Relaxed structures: P63/mmc Co(0001) on P4/nmm PbBrF(001)

10 cells of Co(0001) on 3 of PbBrF(001), with [1-100] along [100]; the film is strained by +1.6% and −2.3% in the plane and +0.4% along its normal. The learned potential PET-MAD placed the film on the substrate, for up to three pairs of terminations. DFT then relaxed up to 6 Å on each side of the interface, with the rest of the substrate held and the rest of the film rigid, and the same atoms of each slab alone.

The interface (Br18Co60F18Pb18), relaxed in r2SCAN+rVV10:
114
Lattice="4.1742 0 0 0 12.5228 0 0 0 46.08" pbc="T T F"
Br 2.091 0.005 6.579
Br 2.091 4.18 6.579
Br 2.091 8.354 6.579
Pb 4.17 2.081 7.855
Pb 4.17 6.255 7.855
Pb 4.17 10.43 7.855
F 0.002 0.003 9.319
F 2.092 2.089 9.316
F 0.002 4.177 9.319
F 2.092 6.263 9.316
F 0.002 8.352 9.319
F 2.092 10.438 9.316
Pb 2.087 0.002 10.776
Pb 2.087 4.176 10.776
Pb 2.087 8.35 10.776
Br 0 2.087 11.987
Br 0 6.261 11.987
Br 0 10.436 11.987
Br 2.087 0 14.247
Br 2.087 4.174 14.247
Br 2.087 8.348 14.247
Pb 0 2.087 15.439
Pb 0 6.261 15.439
Pb 0 10.436 15.439
F 0 0 16.892
F 2.087 2.087 16.892
F 0 4.174 16.892
F 2.087 6.261 16.892
F 0 8.348 16.892
F 2.087 10.436 16.892
Pb 2.087 0 18.344
Pb 2.087 4.174 18.344
Pb 2.087 8.348 18.344
Br 0 2.087 19.537
Br 0 6.261 19.537
Br 0 10.436 19.537
Br 2.087 0 21.797
Br 2.087 4.174 21.797
Br 2.087 8.348 21.797
Pb 4.169 6.259 22.685
Pb 4.168 1.919 23.168
Pb 4.172 10.596 23.165
F 2.073 6.257 24.341
F 4.17 4.243 24.434
F 4.169 8.264 24.429
F 2.082 2.224 24.501
F 2.09 10.293 24.492
F 4.169 12.519 24.51
Pb 2.066 4.256 25.655
Pb 2.094 8.262 25.653
Pb 2.103 12.521 26.953
Br 0.005 2.368 27.144
Br 4.14 6.258 27.214
Br 0.032 10.133 27.157
Co 1.003 1.711 29.468
Co 3.123 2.963 29.529
Co 3.116 5.476 29.529
Co 1.008 6.733 29.518
Co 0.994 9.255 29.527
Co 3.1 10.509 29.518
Co 3.072 0.45 29.564
Co 1.04 4.218 29.601
Co 3.074 7.991 29.591
Co 1 11.763 29.564
Co 1.668 0.476 31.478
Co 3.773 1.72 31.459
Co 1.679 2.954 31.463
Co 3.744 4.219 31.477
Co 1.679 5.487 31.467
Co 3.763 6.725 31.464
Co 1.659 7.987 31.473
Co 3.757 9.244 31.466
Co 1.676 10.477 31.47
Co 3.749 11.735 31.484
Co 3.113 0.468 33.525
Co 1.025 1.721 33.536
Co 3.112 2.973 33.526
Co 1.026 4.221 33.518
Co 3.112 5.473 33.526
Co 1.024 6.728 33.528
Co 3.111 7.981 33.522
Co 1.024 9.23 33.53
Co 3.112 10.483 33.532
Co 1.03 11.737 33.528
Co 1.689 0.466 35.494
Co 3.776 1.719 35.494
Co 1.689 2.971 35.494
Co 3.776 4.223 35.494
Co 1.689 5.475 35.494
Co 3.776 6.728 35.494
Co 1.689 7.98 35.494
Co 3.776 9.232 35.494
Co 1.689 10.485 35.494
Co 3.776 11.737 35.494
Co 3.08 0.466 37.504
Co 0.993 1.719 37.504
Co 3.08 2.971 37.504
Co 0.993 4.223 37.504
Co 3.08 5.475 37.504
Co 0.993 6.728 37.504
Co 3.08 7.98 37.504
Co 0.993 9.232 37.504
Co 3.08 10.485 37.504
Co 0.993 11.737 37.504
Co 1.689 0.466 39.513
Co 3.776 1.719 39.513
Co 1.689 2.971 39.513
Co 3.776 4.223 39.513
Co 1.689 5.475 39.513
Co 3.776 6.728 39.513
Co 1.689 7.98 39.513
Co 3.776 9.232 39.513
Co 1.689 10.485 39.513
Co 3.776 11.737 39.513

The strained slab of P63/mmc Co(0001) alone (Co60), relaxed in r2SCAN+rVV10:
60
Lattice="4.1742 0 0 0 12.5228 0 0 0 24" pbc="T T F"
Co 3.103 0.468 7.037
Co 1.016 1.72 7.037
Co 3.103 2.973 7.037
Co 1.016 4.225 7.037
Co 3.103 5.477 7.037
Co 1.016 6.729 7.037
Co 3.103 7.982 7.037
Co 1.016 9.234 7.037
Co 3.103 10.486 7.037
Co 1.016 11.738 7.037
Co 1.685 0.468 8.967
Co 3.772 1.72 8.967
Co 1.685 2.972 8.967
Co 3.772 4.225 8.967
Co 1.685 5.477 8.967
Co 3.772 6.729 8.967
Co 1.685 7.982 8.967
Co 3.772 9.234 8.967
Co 1.685 10.486 8.967
Co 3.772 11.738 8.967
Co 3.121 0.468 11.032
Co 1.034 1.72 11.032
Co 3.121 2.972 11.032
Co 1.034 4.225 11.032
Co 3.121 5.477 11.031
Co 1.034 6.729 11.032
Co 3.121 7.981 11.032
Co 1.034 9.234 11.032
Co 3.121 10.486 11.031
Co 1.034 11.738 11.032
Co 1.701 0.468 13.005
Co 3.788 1.72 13.005
Co 1.701 2.972 13.005
Co 3.788 4.225 13.005
Co 1.701 5.477 13.005
Co 3.788 6.729 13.005
Co 1.701 7.981 13.005
Co 3.788 9.234 13.005
Co 1.701 10.486 13.005
Co 3.788 11.738 13.005
Co 3.093 0.468 15.014
Co 1.006 1.72 15.014
Co 3.093 2.972 15.014
Co 1.006 4.225 15.014
Co 3.093 5.477 15.014
Co 1.006 6.729 15.014
Co 3.093 7.981 15.014
Co 1.006 9.234 15.014
Co 3.093 10.486 15.014
Co 1.006 11.738 15.014
Co 1.701 0.468 17.023
Co 3.788 1.72 17.023
Co 1.701 2.972 17.023
Co 3.788 4.225 17.023
Co 1.701 5.477 17.023
Co 3.788 6.729 17.023
Co 1.701 7.981 17.023
Co 3.788 9.234 17.023
Co 1.701 10.486 17.023
Co 3.788 11.738 17.023
